Relaxed structures: I4/mmm MoSi2(001) on Pnma YCuS2(100)

7 cells of MoSi2(001) on 3 of YCuS2(100), with [120] along [011]; the film is strained by +3.9% and −1.3% in the plane and +0.0% along its normal. The learned potential PET-MAD placed the film on the substrate, for up to three pairs of terminations. DFT then relaxed up to 6 Å on each side of the interface, with the rest of the substrate held and the rest of the film rigid, and the same atoms of each slab alone.

The interface (18 Cu, 21 Mo, 36 S, 42 Si and 18 Y atoms), relaxed in r2SCAN+rVV10:
135
Lattice="3.9301 6.2292 0 -7.8602 6.2292 0 0 0 44.8" pbc="T T F"
S -4.909 4.713 6.942
S -0.979 4.713 6.942
S 2.951 4.713 6.942
Y -6.875 6.043 7.998
Y -2.944 6.043 7.998
Y 0.985 6.043 7.998
Cu -0.97 3.857 9.047
Cu -4.9 10.087 9.047
Cu -0.97 10.087 9.047
S -0.983 1.51 9.15
S -4.913 7.739 9.15
S -0.983 7.739 9.15
Cu 0.983 2.311 10.274
S -2.945 4.642 10.259
S 0.985 4.642 10.259
Cu -2.947 8.54 10.274
Cu 0.983 8.54 10.274
S -2.945 10.871 10.259
Y -4.912 6.207 11.483
Y -0.982 6.207 11.483
Y 2.949 6.208 11.483
S -6.878 7.721 12.415
S -2.948 7.721 12.415
S 0.982 7.721 12.415
S -4.913 4.606 13.646
S -0.983 4.606 13.646
S -4.913 10.835 13.646
Y -2.948 3.086 14.587
Y 0.983 3.086 14.587
Y -2.948 9.316 14.587
Cu -4.913 5.463 15.762
Cu -0.983 5.463 15.762
Cu 2.948 5.463 15.762
S -0.983 1.57 15.866
S -4.913 7.799 15.866
S -0.983 7.799 15.866
S -2.948 4.659 16.894
S 0.983 4.659 16.894
S -2.948 10.888 16.894
Cu -6.878 6.995 16.998
Cu -2.948 6.995 16.998
Cu 0.983 6.995 16.998
Y -0.983 3.143 18.174
Y -4.913 9.372 18.174
Y -0.983 9.372 18.174
S 0.982 1.623 19.114
S -2.948 7.852 19.114
S 0.983 7.852 19.114
S -4.913 4.738 20.345
S -0.983 4.738 20.345
S 2.948 4.738 20.345
Y -6.875 6.244 21.292
Y -2.928 6.267 21.284
Y 0.967 6.276 21.285
Cu -4.862 10.101 22.448
Cu -1.036 10.06 22.409
Cu -0.959 3.911 22.453
S -0.99 7.733 22.54
S -0.981 1.544 22.579
S -4.908 7.735 22.613
Cu -2.989 2.472 23.352
Cu 0.977 2.469 23.406
Cu -2.925 8.597 23.48
S -2.862 4.744 23.592
S 1.039 4.758 23.612
S -2.974 10.913 23.656
Y -4.85 6.034 24.905
Y 2.925 6.282 24.978
Y -0.833 5.854 25.308
S 0.818 8.005 25.529
S -2.813 7.629 25.644
S -6.753 7.84 25.577
Si -0.835 4.084 27.587
Si -5.333 5.03 27.64
Si 1.848 5.88 27.633
Si 0.403 8.488 27.682
Si 0.864 1.454 27.764
Si -2.527 6.813 27.76
Si -4.173 9.521 27.834
Mo -3.072 4.553 28.926
Mo -1.359 1.87 28.978
Mo 1.417 3.68 28.98
Mo -0.283 6.354 28.953
Mo -4.758 7.254 28.99
Mo -1.911 9.027 28.974
Mo -3.622 11.705 28.956
Si -0.84 4.121 30.175
Si -5.311 5.021 30.19
Si 1.985 5.91 30.201
Si -2.503 6.781 30.25
Si 0.31 8.56 30.233
Si 0.875 1.458 30.271
Si -4.18 9.465 30.257
Si -1.379 1.904 31.54
Si 1.417 3.692 31.537
Si -3.064 4.562 31.524
Si -0.253 6.344 31.539
Si -4.745 7.234 31.542
Si -1.931 9.026 31.531
Si -3.621 11.689 31.538
Mo 0.868 1.456 32.831
Mo -0.817 4.125 32.831
Mo -5.308 5.015 32.831
Mo 1.99 5.905 32.831
Mo -2.501 6.795 32.831
Mo 0.306 8.575 32.831
Mo -4.185 9.465 32.831
Si -1.379 1.9 34.098
Si 1.429 3.68 34.098
Si -3.063 4.57 34.098
Si -0.256 6.35 34.098
Si -4.747 7.239 34.098
Si -1.94 9.019 34.098
Si -3.624 11.689 34.098
Si 0.867 1.454 35.397
Si -0.817 4.123 35.397
Si -5.308 5.013 35.397
Si 1.99 5.903 35.397
Si -2.501 6.793 35.397
Si 0.306 8.573 35.397
Si -4.186 9.462 35.397
Mo -1.38 1.899 36.652
Mo 1.427 3.679 36.652
Mo -3.064 4.568 36.652
Mo -0.257 6.348 36.652
Mo -4.749 7.238 36.652
Mo -1.942 9.018 36.652
Mo -3.626 11.688 36.652
Si 0.867 1.452 37.877
Si -0.817 4.121 37.877
Si -5.309 5.011 37.877
Si 1.99 5.901 37.877
Si -2.502 6.791 37.877
Si 0.305 8.571 37.877
Si -4.186 9.461 37.877

The strained slab of I4/mmm MoSi2(001) alone (21 Mo and 42 Si atoms), relaxed in r2SCAN+rVV10:
63
Lattice="3.9301 6.2292 0 -7.8602 6.2292 0 0 0 24" pbc="T T F"
Si 0.902 1.455 6.954
Si -0.783 4.125 6.954
Si -5.274 5.014 6.954
Si 2.025 5.904 6.954
Si -2.467 6.794 6.954
Si 0.34 8.574 6.954
Si -4.151 9.464 6.954
Mo -1.344 1.9 8.134
Mo 1.463 3.68 8.134
Mo -3.028 4.569 8.134
Mo -0.221 6.349 8.134
Mo -4.713 7.239 8.134
Mo -1.906 9.019 8.134
Mo -3.59 11.689 8.134
Si 0.902 1.455 9.42
Si -0.783 4.125 9.42
Si -5.274 5.015 9.42
Si 2.025 5.904 9.42
Si -2.467 6.794 9.42
Si 0.34 8.574 9.42
Si -4.151 9.464 9.42
Si -1.345 1.901 10.711
Si 1.463 3.68 10.711
Si -3.029 4.57 10.711
Si -0.222 6.35 10.711
Si -4.713 7.24 10.711
Si -1.906 9.02 10.711
Si -3.59 11.689 10.711
Mo 0.901 1.456 12.004
Mo -0.783 4.125 12.004
Mo -5.275 5.015 12.004
Mo 2.024 5.905 12.004
Mo -2.468 6.795 12.004
Mo 0.34 8.575 12.004
Mo -4.152 9.465 12.004
Si -1.345 1.9 13.27
Si 1.462 3.68 13.27
Si -3.029 4.57 13.27
Si -0.222 6.349 13.27
Si -4.713 7.239 13.27
Si -1.906 9.019 13.27
Si -3.591 11.689 13.27
Si 0.901 1.454 14.569
Si -0.783 4.123 14.569
Si -5.275 5.013 14.569
Si 2.024 5.903 14.569
Si -2.468 6.793 14.569
Si 0.34 8.573 14.569
Si -4.152 9.462 14.569
Mo -1.347 1.899 15.824
Mo 1.461 3.679 15.824
Mo -3.031 4.569 15.824
Mo -0.224 6.348 15.824
Mo -4.715 7.238 15.824
Mo -1.908 9.018 15.824
Mo -3.592 11.688 15.824
Si 0.901 1.452 17.049
Si -0.784 4.121 17.049
Si -5.275 5.011 17.049
Si 2.024 5.901 17.049
Si -2.468 6.791 17.049
Si 0.339 8.571 17.049
Si -4.152 9.461 17.049
